Relaxed structures: amorphous SiO2/HfO2 with an oxide layer of 75% Ge and 25% Eu

Each slab has the added oxide between SiO2 below and HfO2 above. Learned potentials melted, quenched and relaxed it. DFT then relaxed only its middle, for up to 12 steps.

A slab (Eu2Ge6Hf24O111Si24), relaxed in r2SCAN:
167
Lattice="10.5 0 0 0 10.5 0 0 0 29" pbc="T T F"
O 6.931 1.698 5.14
O 6.355 4.455 5.369
O 7.755 9.486 5.364
O 8.863 3.273 5.489
O 6.727 7.056 5.639
O 9.401 7.14 5.727
Si 7.271 3.165 5.784
Si 6.895 0.259 5.941
O 5.298 10.439 5.943
O 0.881 2.665 5.977
Si 8.002 7.991 6.025
O 4.234 6.1 6.054
Si 5.842 5.8 6.184
O 1.516 6.285 6.192
O 3.029 1.208 6.561
Si 10.006 3.238 6.626
O 3.01 3.944 6.584
Si 10.464 6.344 6.733
Si 2.876 5.554 6.777
Si 2.219 2.569 6.896
Si 4.367 0.51 7.147
O 10.113 4.796 7.072
O 7.133 3.147 7.396
O 7.339 0.576 7.5
O 8.03 8.326 7.61
O 6.109 5.636 7.772
O 9.803 2.257 7.944
O 5.075 1.674 8.049
O 4.183 9.731 8.109
O 10.271 7.116 8.157
Si 6.678 1.872 8.267
O 2.779 5.827 8.377
O 1.797 2.549 8.475
Si 8.895 7.682 8.815
Si 0.366 2.151 9.148
Si 6.347 6.247 9.219
O 5.284 7.49 9.237
Si 5.041 9.082 9.427
O 7.915 6.604 9.49
O 9.139 8.984 9.713
O 6.555 9.625 9.745
O 7.092 2.137 9.758
O 0.384 0.697 9.859
Si 2.441 6.234 9.973
O 10.366 3.171 10.296
O 6.038 5.165 10.363
O 2.413 7.821 10.441
O 1.076 5.694 10.728
Si 7.888 9.439 10.652
O 3.551 5.462 10.819
O 4.367 9.336 10.871
O 8.136 0.373 11.344
Si 7.272 1.738 11.294
Si 0.659 0.287 11.408
Si 2.948 8.947 11.533
O 2.213 10.404 11.516
Si 4.962 5.385 11.55
Si 9.865 2.931 11.812
O 8.053 8.336 11.839
O 10.465 9.453 11.942
O 5.838 1.599 11.99
O 8.266 2.821 11.965
O 0.194 1.588 12.336
Si 0.677 5.687 12.316
O 5.268 6.743 12.369
O 4.985 4.201 12.6
O 10.284 4.283 12.6
O 10.205 6.953 12.615
Si 9.476 8.39 12.657
O 2.889 8.439 13.1
Ge 5.1 2.615 13.21
O 3.406 2.175 13.511
O 1.687 5.365 13.534
O 7.332 5.71 13.745
Si 6.145 6.775 13.742
O 6.499 8.358 13.961
O 9.204 9.099 14.089
O 6.252 2.661 14.53
O 9.45 2.842 14.6
Hf 0.605 4.003 14.724
O 4.834 0.172 14.802
Ge 2.409 8.731 14.788
O 1.99 0.032 14.929
Ge 3.386 1.14 14.948
O 5.201 6.421 15.065
Ge 7.705 8.861 15.123
Eu 7.896 4.328 15.315
O 0.901 8.102 15.314
Eu 10.107 0.827 15.435
O 7.844 0.118 15.532
O 10.041 5.318 15.58
Hf 6.164 1.148 15.973
O 8.274 7.427 15.984
O 1.042 2.656 16.122
O 3.521 8.378 16.117
O 4.02 2.242 16.159
Ge 5.072 7.596 16.353
O 6.312 8.86 16.629
Hf 10.39 7.046 16.719
O 7.136 2.732 16.909
O 9.953 0.825 17.611
O 1.431 6.279 17.608
O 5.716 6.66 17.744
O 5.46 0.858 17.814
O 9.504 8.623 17.833
O 8.902 6.065 17.903
O 2.278 1.072 18.05
Hf 7.674 7.751 18.068
Hf 3.922 2.374 18.174
Hf 0.662 2.5 18.29
O 9.191 3.284 18.349
O 2.539 3.745 18.381
O 5.405 3.675 18.649
Ge 7.405 2.897 18.674
O 7.505 9.44 19.223
Hf 9.616 10.193 19.252
Hf 1.991 5.506 19.358
O 4.114 9.28 19.374
Hf 5.702 5.495 19.478
O 0.79 9.253 19.53
Hf 5.732 10.396 19.528
Hf 9.355 5.062 19.566
Hf 2.415 10.296 19.575
O 0.568 4.039 19.673
O 7.298 1.507 19.785
O 7.443 4.286 19.791
O 0.422 1.304 19.938
O 3.873 6.218 19.882
O 7.308 6.779 19.88
O 4.028 1.358 19.976
O 0.333 6.513 20.012
O 2.184 0.199 21.578
O 5.687 0.2 21.577
O 9.182 0.193 21.575
O 2.179 5.448 21.576
O 9.188 5.443 21.573
O 5.685 5.45 21.573
O 2.185 2.724 21.766
O 5.684 2.726 21.764
O 9.184 2.719 21.77
O 2.184 7.974 21.767
O 5.684 7.976 21.765
O 9.186 7.971 21.766
Hf 0.435 1.605 22.058
Hf 3.934 1.609 22.059
Hf 7.433 1.606 22.06
Hf 0.434 6.854 22.06
Hf 3.933 6.86 22.056
Hf 7.433 6.857 22.054
Hf 2.184 4.192 23.157
Hf 5.684 4.193 23.155
Hf 9.184 4.191 23.158
Hf 2.185 9.441 23.159
Hf 5.685 9.442 23.158
Hf 9.184 9.44 23.158
O 0.432 0.231 23.53
O 3.934 0.234 23.529
O 7.435 0.233 23.534
O 0.431 5.482 23.534
O 3.933 5.484 23.526
O 7.434 5.484 23.526
O 0.435 3.041 23.584
O 3.935 3.043 23.584
O 7.431 3.043 23.584
O 0.435 8.29 23.586
O 3.935 8.292 23.586
O 7.433 8.291 23.581

A slab (Eu2Ge6Hf24O111Si24), relaxed in r2SCAN:
167
Lattice="10.5 0 0 0 10.5 0 0 0 29" pbc="T T F"
O 0.493 5.216 5.112
O 2.573 7.153 5.3
O 10.473 7.84 5.555
O 10.097 2.412 5.716
Si 1.056 6.641 5.738
O 5.292 7.533 5.82
O 3.752 9.564 5.852
O 7.954 8.522 5.965
Si 0.107 3.94 6.104
O 7.368 5.939 6.18
Si 3.743 7.962 6.152
O 5.491 1.182 6.319
Si 6.806 7.455 6.436
O 10.063 10.273 6.442
Si 9.496 8.738 6.508
O 2.925 1.389 6.591
Si 4.159 0.345 6.744
Si 9.605 1.288 6.824
O 1.523 3.655 6.808
O 8.011 1.134 6.852
O 6.892 3.44 6.973
O 9.396 4.462 7.042
Si 6.64 1.864 7.25
Si 7.82 4.749 7.206
O 1.114 6.364 7.33
Si 2.595 2.684 7.482
O 3.295 7.754 7.717
O 3.906 3.559 7.801
O 6.683 7.696 8.047
O 9.544 8.254 8.069
O 10.08 1.79 8.318
O 5.128 5.672 8.269
O 4.412 10.347 8.281
Si 2.109 6.927 8.462
O 7.615 5.301 8.724
O 6.284 1.548 8.815
O 2.072 2.208 8.918
Si 4.027 4.717 8.922
Si 6.416 6.373 8.932
O 2.72 5.627 9.203
Si 5.208 0.551 9.489
Si 0.566 2.361 9.476
O 1.269 7.9 9.451
Si 10.13 7.888 9.519
O 0.203 3.918 9.635
O 9.684 6.397 9.91
O 4.484 4.112 10.344
O 4.301 1.5 10.426
O 5.916 9.926 10.393
O 6.214 6.652 10.512
O 9.538 8.956 10.581
Si 10.129 5.039 10.659
O 0.429 1.591 10.914
Si 4.893 2.816 11.21
O 6.433 2.686 11.553
O 9.001 4.392 11.554
O 0.916 5.487 11.57
Si 6.17 9.828 11.985
Si 5.89 6.75 12.101
Si 9.192 9.294 12.132
O 7.779 10.223 12.217
Eu 8.425 2.521 12.327
Si 0.803 1.102 12.473
O 4.464 6.082 12.526
O 5.882 8.335 12.483
O 4.055 2.78 12.649
O 10.381 10.267 12.662
O 5.122 0.294 12.752
O 2.374 0.802 12.786
O 9.005 7.959 12.98
O 6.958 6.078 13.101
Ge 1.035 5.862 13.228
Si 3.884 1.245 13.259
O 1.738 7.462 13.313
O 0.126 2.23 13.402
O 1.972 4.549 14.003
Hf 3.897 5.146 14.123
O 8.323 3.516 14.286
O 10.145 5.69 14.297
Hf 8.394 6.609 14.332
O 4.165 1.311 14.858
O 5.313 4.106 14.873
Ge 2.341 8.016 14.881
O 3.424 9.347 14.896
Eu 0.054 3.502 15.275
O 3.29 6.594 15.338
Ge 6.942 3.756 15.357
O 0.884 8.778 15.568
O 8.786 8.007 15.693
Ge 4.511 10.368 15.843
O 7.462 5.405 15.947
O 6.962 2.165 16.103
O 5.931 9.409 16.145
O 1.054 2.068 16.476
Si 10.034 8.67 16.483
O 9.289 9.921 17.252
O 3.906 0.513 17.397
O 0.577 4.621 17.579
O 8.541 3.776 17.724
O 0.248 7.795 17.732
O 5.784 7.106 17.773
Hf 7.05 8.83 17.78
O 5.929 3.812 17.92
Hf 2.195 1.739 17.967
O 2.978 3.74 17.99
O 8.253 7.211 18.015
Hf 7.227 2.179 18.064
Hf 7.256 5.473 18.128
O 2.662 7.028 18.095
O 1.329 10.322 18.126
O 6.582 0.267 18.21
Ge 2.057 5.272 18.462
Ge 1.886 8.645 18.499
O 8.918 1.767 19.146
Hf 9.973 0.085 19.206
Hf 9.971 3.767 19.17
O 3.514 9.031 19.222
Hf 4.873 0.228 19.321
Hf 4.59 7.164 19.343
Hf 4.579 3.659 19.398
Hf 9.661 7.256 19.448
O 3.627 1.824 19.544
O 0.872 2.084 19.559
O 8.766 5.384 19.603
O 8.74 9.073 19.603
O 3.502 5.414 19.661
O 5.967 8.845 19.692
O 6.068 2.065 19.82
O 0.834 5.501 19.81
O 6.02 5.517 19.82
O 0.798 8.719 19.907
O 4.905 0.201 21.445
O 10.156 0.198 21.441
O 4.905 3.705 21.447
O 10.157 3.7 21.437
O 4.905 7.201 21.448
O 10.154 7.199 21.438
O 2.185 0.198 21.644
O 7.435 0.198 21.631
O 2.187 3.697 21.641
O 7.436 3.698 21.632
O 2.186 7.2 21.642
O 7.432 7.196 21.639
Hf 1.073 1.947 21.926
Hf 6.32 1.947 21.922
Hf 1.073 5.448 21.923
Hf 6.318 5.445 21.93
Hf 1.072 8.947 21.926
Hf 6.32 8.948 21.925
Hf 3.659 0.198 23.032
Hf 8.906 0.196 23.023
Hf 3.658 3.697 23.033
Hf 8.908 3.695 23.022
Hf 3.658 7.198 23.034
Hf 8.909 7.194 23.024
O 7.762 1.945 23.446
O 4.955 1.951 23.399
O 10.204 1.95 23.397
O 4.955 5.448 23.409
O 10.204 5.445 23.394
O 7.764 8.949 23.447
O 10.205 8.944 23.397
O 4.957 8.95 23.403
O 2.513 1.948 23.458
O 2.512 5.448 23.453
O 7.763 5.444 23.452
O 2.514 8.948 23.457

A slab (Eu2Ge6Hf24O111Si24), relaxed in r2SCAN:
167
Lattice="10.5 0 0 0 10.5 0 0 0 29" pbc="T T F"
O 1.396 0.926 5.186
O 4.021 1.155 5.228
O 2.792 8.955 5.233
O 6.609 2.054 5.382
O 0.823 3.657 5.492
Si 2.76 0.124 5.647
O 9.337 1.757 5.634
O 4.261 6.503 5.683
O 4.731 3.863 5.757
Si 0.438 2.083 5.877
Si 5.057 2.26 5.914
O 1.676 6.366 6.081
Si 2.963 7.455 6.064
O 9.622 5.495 6.293
Si 7.914 2.068 6.387
Si 0.707 5.04 6.43
Si 5.08 5.308 6.482
O 6.716 5.609 6.494
O 8.079 3.522 7.091
Si 8.201 5.135 7.063
O 2.84 0.066 7.266
O 0.707 1.94 7.458
O 5.08 1.998 7.527
O 3.342 8.028 7.541
O 7.493 1.018 7.577
O 5.368 9.921 7.841
O 1.086 4.467 7.943
O 4.499 5.243 8.011
Si 3.788 9.513 8.034
Si 6.01 0.874 8.256
O 8.447 5.785 8.52
Si 0.792 3.009 8.661
O 9.857 3.023 9.383
Si 4.399 5.232 9.621
O 9.322 8.257 9.647
O 3.425 9.75 9.569
O 1.875 2.459 9.781
Si 8.446 6.857 9.811
O 5.73 0.762 9.852
O 2.824 5.157 9.951
O 7.448 2.685 10.228
O 5.175 3.92 10.227
O 7.07 7.583 10.274
O 9.393 0.591 10.353
O 4.842 6.585 10.386
Si 8.985 2.203 10.46
Si 4.505 10.42 10.543
Si 9.811 9.469 10.679
O 0.9 9.026 10.83
O 8.875 5.839 11.01
Si 5.775 7.604 11.248
Si 2.434 2.201 11.302
Si 6.273 3.278 11.251
O 3.693 1.077 11.38
O 0.669 4.894 11.415
O 5.031 9.102 11.364
Si 2.253 5.149 11.463
O 9.254 3.12 11.861
Si 9.661 4.751 11.904
O 2.8 3.648 11.976
O 2.475 6.707 12.008
O 1.32 1.416 12.216
O 6.718 4.563 12.243
O 9.292 9.279 12.172
Ge 1.393 8.108 12.273
O 6.068 2.177 12.386
O 6.099 7.017 12.726
O 6.886 9.802 12.9
O 0.172 7.324 13.222
O 1.948 9.469 13.257
Si 5.964 5.531 13.414
Si 8.356 9.724 13.415
Si 1.747 0.558 13.545
O 9.475 4.98 13.524
Eu 5.167 0.354 13.633
O 4.39 5.246 13.602
O 8.841 0.728 13.955
Eu 7.758 3.073 14.011
O 3.097 1.139 14.186
Ge 0.172 6.023 14.393
O 1.629 5.13 14.565
O 8.624 8.716 14.634
O 6.716 5.005 14.784
O 0.847 0.961 14.868
O 6.267 1.688 15.022
O 4.457 9.288 15.001
Hf 3.457 5.177 15.347
Ge 9.666 1.121 15.52
O 9.092 2.705 15.721
O 3.554 3.313 15.703
O 5.154 6.667 15.94
O 10.257 6.726 15.93
Hf 2.544 1.636 16.192
O 2.691 7.115 16.165
Ge 4.227 8.176 16.268
Hf 9.204 8.442 16.456
Ge 6.061 1.702 16.729
O 9.753 10.365 16.709
O 1.273 2.792 17.08
Hf 6.219 5.371 17.102
O 4.377 1.258 17.176
O 6.022 3.34 17.35
O 2.075 0.086 17.524
O 7.287 0.742 17.471
O 8.128 5.231 17.477
O 7.618 8.153 17.467
Hf 1.349 6.828 17.644
O 4.144 4.982 17.663
O 4.314 8.9 17.835
O 0.235 8.383 17.884
O 0.469 5.097 18.127
Ge 9.293 5.223 18.763
O 5.947 6.588 18.818
Hf 4.369 3.058 18.875
Hf 0.546 10.178 18.906
Hf 3.76 10.499 18.944
O 10.345 1.465 19.024
Hf 0.975 3.082 18.976
O 2.533 7.023 19.115
O 2.764 1.839 19.233
Hf 7.311 0.502 19.441
O 5.5 1.426 19.436
Hf 7.48 7.801 19.382
Hf 4.083 5.949 19.489
O 9.139 6.766 19.525
O 2.693 4.254 19.722
O 8.918 9.566 19.659
O 9.496 3.837 19.775
O 6.143 9.415 19.788
O 5.502 4.268 19.871
O 2.238 9.607 19.866
O 0.567 0.283 21.46
O 4.077 0.283 21.462
O 7.567 0.283 21.463
O 0.571 5.534 21.46
O 4.075 5.532 21.461
O 7.569 5.534 21.461
O 0.571 3.003 21.649
O 4.074 3.002 21.651
O 7.576 3.003 21.653
O 0.567 8.254 21.664
O 4.071 8.253 21.661
O 7.565 8.252 21.662
Hf 2.323 4.117 21.938
Hf 5.824 4.12 21.938
Hf 9.323 4.118 21.94
Hf 2.319 9.365 21.945
Hf 5.819 9.37 21.95
Hf 9.316 9.366 21.947
Hf 0.57 1.53 23.044
Hf 4.071 1.531 23.045
Hf 7.571 1.532 23.047
Hf 0.568 6.777 23.05
Hf 4.07 6.778 23.05
Hf 7.566 6.777 23.051
O 2.319 0.231 23.417
O 5.82 0.235 23.426
O 9.317 0.232 23.419
O 2.319 5.478 23.416
O 5.82 5.48 23.42
O 9.32 5.48 23.418
O 2.32 2.673 23.463
O 5.822 2.678 23.465
O 9.324 2.675 23.469
O 2.319 7.921 23.472
O 5.816 7.924 23.479
O 9.315 7.921 23.474

A slab (Eu2Ge6Hf24O111Si24), relaxed in r2SCAN:
167
Lattice="10.5 0 0 0 10.5 0 0 0 29" pbc="T T F"
O 1.267 0.123 5.207
O 0.49 7.967 5.311
O 6.557 0.323 5.401
O 2.345 2.781 5.379
O 9.202 10.196 5.447
O 3.813 0.568 5.519
O 9.549 5.747 5.699
Si 2.338 1.19 5.836
O 5.148 8.707 5.808
Si 0.176 9.542 5.779
O 1.743 5.409 5.864
O 7.135 4.186 6.025
O 4.388 4.452 6.092
Si 0.481 6.482 6.097
O 7.004 6.656 6.12
Si 5.132 10.328 6.064
Si 2.765 4.144 6.234
Si 7.849 10.387 6.332
Si 8.097 5.47 6.4
Si 6.256 7.944 6.739
Si 5.749 4.013 6.915
O 7.51 8.94 7.003
O 1.971 1.234 7.42
O 0.181 9.492 7.393
O 5.652 2.505 7.469
O 7.8 0.941 7.593
O 5.297 0.058 7.69
O 0.517 6.892 7.671
O 2.685 3.723 7.804
O 8.501 5.274 7.976
O 5.387 7.601 8.069
Si 6.307 1.23 8.241
O 5.978 4.854 8.306
Si 2.272 2.344 8.549
Si 0.326 8.301 8.461
Si 7.358 5.19 9.129
O 9.531 8.141 9.426
O 0.954 2.34 9.543
O 1.61 8.55 9.481
O 3.503 2.146 9.585
Si 5.769 7.538 9.609
O 6.408 1.53 9.797
O 7.095 6.633 9.811
O 6.219 9.03 10.057
O 7.867 4.247 10.327
O 4.591 6.905 10.475
O 2.145 6.343 10.846
O 4.147 4.397 11.004
Si 9.432 7.691 10.992
Si 1.748 7.938 10.995
Si 3.642 2.85 11.051
Si 0.764 2.455 11.17
O 9.388 6.101 11.216
Si 3.649 5.9 11.307
Si 6.241 1.606 11.4
O 10.105 3.524 11.498
Si 6.83 9.203 11.54
Si 8.894 4.598 11.564
O 0.315 8.139 11.7
O 8.274 8.53 11.726
O 4.685 1.879 11.802
O 2.197 2.971 11.756
O 6.81 0.224 12
O 0.524 1.032 11.979
O 2.799 8.55 12.109
O 7.079 2.7 12.172
O 5.781 8.413 12.457
O 3.664 6.22 12.931
O 8.372 4.67 13.122
Si 3.077 7.683 13.481
Ge 0.285 1.069 13.732
O 9.202 1.673 13.926
Si 5.881 8.109 14.015
Hf 7.578 2.707 14.065
O 6.324 6.568 14.181
O 1.783 7.55 14.393
O 1.536 2.059 14.485
O 4.3 8.146 14.501
O 0.368 10.096 14.716
O 6.137 4.015 14.827
O 6.888 9.082 14.781
O 1.091 4.857 14.927
Hf 7.911 5.531 14.957
O 6.433 1.39 15.126
Ge 1.875 3.418 15.477
O 3.628 3.66 15.522
O 9.35 6.715 15.645
O 8.541 3.776 15.671
Eu 4.872 5.639 15.725
Hf 0.914 6.551 15.867
Hf 5.09 2.439 16.271
O 3.866 0.772 16.393
Hf 7.002 10.225 16.358
Ge 10.408 10.214 16.423
O 8.835 0.517 16.561
O 6.973 6.284 16.706
O 2.812 6.382 16.745
O 1.62 3.319 17.231
O 10.462 8.546 17.157
O 5.362 9.218 17.197
O 0.951 0.698 17.401
O 5.836 4.079 17.368
O 6.44 1.416 17.619
Hf 8.674 7.074 17.644
Ge 3.788 10.001 17.584
Eu 8.161 3.004 17.687
O 0.25 5.74 17.653
O 7.685 8.797 17.785
O 2.596 8.722 17.928
O 4.087 2.4 18.377
Ge 2.852 3.619 18.45
Ge 3.127 6.909 18.418
O 8.307 5.157 18.581
O 3.779 5.067 18.768
O 4.829 7.153 18.792
Hf 6.092 5.254 19.069
O 9.802 3.102 19.154
Hf 6.14 8.751 19.173
O 4.472 10.302 19.229
Hf 0.482 1.395 19.271
Hf 0.6 8.824 19.267
Hf 10.202 5.156 19.421
O 9.74 7.217 19.449
O 9.823 10.346 19.374
Hf 5.581 1.498 19.452
O 6.702 3.358 19.729
O 1.895 6.972 19.693
O 7.055 6.987 19.737
O 6.939 0.01 19.839
O 1.784 3.356 19.796
O 1.815 10.444 19.858
O 0.603 1.684 21.406
O 5.849 1.689 21.412
O 0.595 5.188 21.41
O 5.847 5.184 21.397
O 0.596 8.678 21.412
O 5.85 8.679 21.405
O 3.127 1.682 21.605
O 8.376 1.686 21.6
O 3.121 5.183 21.599
O 8.374 5.186 21.609
O 3.124 8.681 21.6
O 8.375 8.687 21.613
Hf 2.011 3.433 21.889
Hf 7.26 3.436 21.89
Hf 2.006 6.933 21.894
Hf 7.262 6.935 21.89
Hf 2.012 10.432 21.891
Hf 7.263 10.436 21.896
Hf 4.595 1.683 22.994
Hf 9.847 1.685 22.989
Hf 4.597 5.183 22.982
Hf 9.845 5.185 22.997
Hf 4.596 8.68 22.987
Hf 9.847 8.684 22.999
O 0.64 3.436 23.362
O 3.449 3.434 23.416
O 5.889 3.44 23.362
O 8.698 3.433 23.419
O 0.639 6.935 23.372
O 3.448 6.933 23.414
O 5.888 6.929 23.358
O 8.697 6.936 23.424
O 0.64 10.435 23.362
O 3.449 10.431 23.418
O 5.889 10.432 23.363
O 8.7 10.441 23.424

A slab (Eu2Ge6Hf24O111Si24), relaxed in r2SCAN:
167
Lattice="10.5 0 0 0 10.5 0 0 0 29" pbc="T T F"
O 7.506 3.908 5.058
O 5.923 6.235 5.248
O 10.264 2.8 5.335
Si 8.931 3.667 5.844
Si 6.281 4.722 5.819
O 4.933 3.802 5.891
O 3.517 6.931 5.877
O 5.306 8.948 5.89
O 1.143 0.468 5.966
O 2.437 2.69 5.972
Si 5.055 7.336 6.113
O 4.754 1.205 6.184
O 9.44 5.187 6.154
Si 0.943 2.064 6.251
O 1.452 8.335 6.372
Si 3.985 2.627 6.52
O 1.377 5.684 6.697
Si 4.836 10.209 6.848
Si 2.263 7.018 6.88
Si 1.723 9.815 6.951
O 8.547 2.899 7.227
O 6.855 5.044 7.309
O 3.308 9.922 7.276
Si 10.419 5.594 7.375
O 5.298 7.05 7.701
O 0.447 2.175 7.821
O 3.798 2.827 8.125
O 10.167 6.987 8.152
O 5.816 10.239 8.154
Si 6.586 6.3 8.293
Si 9.658 3 8.406
O 7.691 7.498 8.358
O 1.031 9.946 8.372
O 2.628 7.058 8.46
O 10.247 4.505 8.558
Si 9.066 7.529 9.26
Si 5.858 0.056 9.728
Si 3.939 2.609 9.74
O 6.228 5.778 9.741
O 9.56 8.98 9.771
O 9.343 2.489 9.918
Si 0.621 9.533 9.873
O 7.347 0.659 10.015
O 4.732 1.207 9.999
O 7.037 3.284 9.987
Si 2.396 7.026 10.044
O 2.389 2.484 10.221
O 1.454 8.286 10.443
O 5.71 9.163 10.526
Si 7.868 2.049 10.612
O 4.68 3.823 10.606
O 1.757 5.666 10.552
O 8.924 6.508 10.595
O 3.885 7.241 10.555
Si 6.187 4.479 10.668
O 0.874 0.306 10.831
Eu 0.28 4.381 11.232
Si 1.701 1.584 11.43
Si 4.723 8.237 11.459
O 7.136 5.011 11.922
Si 8.288 6.178 12.12
O 7.844 2.046 12.212
O 0.697 2.553 12.197
O 3.738 9.269 12.194
O 2.963 1.226 12.358
O 5.435 7.209 12.456
O 5.556 0.576 12.668
O 9.608 5.53 12.912
Si 3.998 0.153 12.977
O 7.923 7.451 13.009
Ge 7.088 0.977 13.453
O 8.474 10.471 13.844
Ge 6.386 7.461 13.913
O 1.261 5.227 14.395
O 3.47 -0.001 14.49
Si 10.161 5.577 14.57
O 2.877 7.502 14.591
O 5.812 8.937 14.568
O 6.559 1.6 14.948
O 6.399 6.029 14.906
O 9.363 4.389 15.28
O 10.114 6.972 15.352
O 0.052 9.602 15.445
Si 9.132 10.406 15.367
Ge 2.349 6.138 15.485
Hf 4.098 8.835 15.648
Eu 1.692 0.785 15.819
O 9.738 1.385 15.79
O 3.562 4.897 16.023
O 3.73 2.192 16.187
O 8.05 9.524 16.237
O 1.238 3.075 16.304
Ge 5.409 5.598 16.344
O 6.024 3.917 16.46
O 4.642 7.194 16.564
Hf 5.676 1.815 16.666
O 2.202 9.168 16.699
Hf 9.687 3.2 16.815
Ge 2.826 3.473 16.945
Hf 0.391 8.084 16.866
O 1.666 6.458 17.129
O 4.391 10.241 17.093
O 7.904 2.514 17.38
O 6.527 0.437 18.004
Ge 7.743 9.611 17.997
O 2.057 0.963 18.094
O 8.939 4.801 18.11
O 5.91 5.7 18.097
O 9.486 7.635 18.168
O 9.275 10.36 18.377
O 5.311 2.7 18.537
Hf 7.046 3.999 18.476
Hf 3.087 9.704 18.558
O 2.63 3.721 18.652
O 10.454 2.705 18.817
O 6.963 8.287 18.847
O 1.532 8.407 18.997
O 4.038 8.051 19.312
Hf 9.247 6.249 19.448
Hf 1.721 2.098 19.616
Hf 2.334 6.668 19.562
Hf 5.679 6.966 19.639
Hf 9.125 1.373 19.676
Hf 5.877 1.287 19.77
O 7.48 2.711 19.963
O 3.978 0.444 20.075
O 7.394 5.638 20.113
O 0.577 5.72 20.071
O 4.02 5.703 20.167
O 7.505 0.174 20.264
O 0.445 0.665 20.273
O 2.228 1.598 21.787
O 5.729 1.602 21.787
O 9.229 1.597 21.788
O 2.227 6.845 21.771
O 5.724 6.849 21.77
O 9.23 6.846 21.774
O 2.228 4.316 21.971
O 5.729 4.32 21.974
O 9.232 4.316 21.969
O 2.227 9.571 21.978
O 5.729 9.574 21.981
O 9.227 9.57 21.978
Hf 0.478 0.184 22.27
Hf 3.978 0.184 22.269
Hf 7.479 0.186 22.271
Hf 0.48 5.433 22.253
Hf 3.978 5.432 22.252
Hf 7.481 5.432 22.25
Hf 2.228 2.848 23.369
Hf 5.73 2.85 23.368
Hf 9.23 2.85 23.368
Hf 2.227 8.091 23.36
Hf 5.727 8.092 23.36
Hf 9.227 8.094 23.361
O 0.481 1.551 23.745
O 3.979 1.55 23.744
O 7.479 1.552 23.746
O 0.481 6.796 23.729
O 3.976 6.795 23.728
O 7.476 6.798 23.724
O 0.478 3.994 23.787
O 3.977 3.993 23.785
O 7.481 3.995 23.784
O 0.476 9.238 23.791
O 3.976 9.236 23.789
O 7.478 9.238 23.793
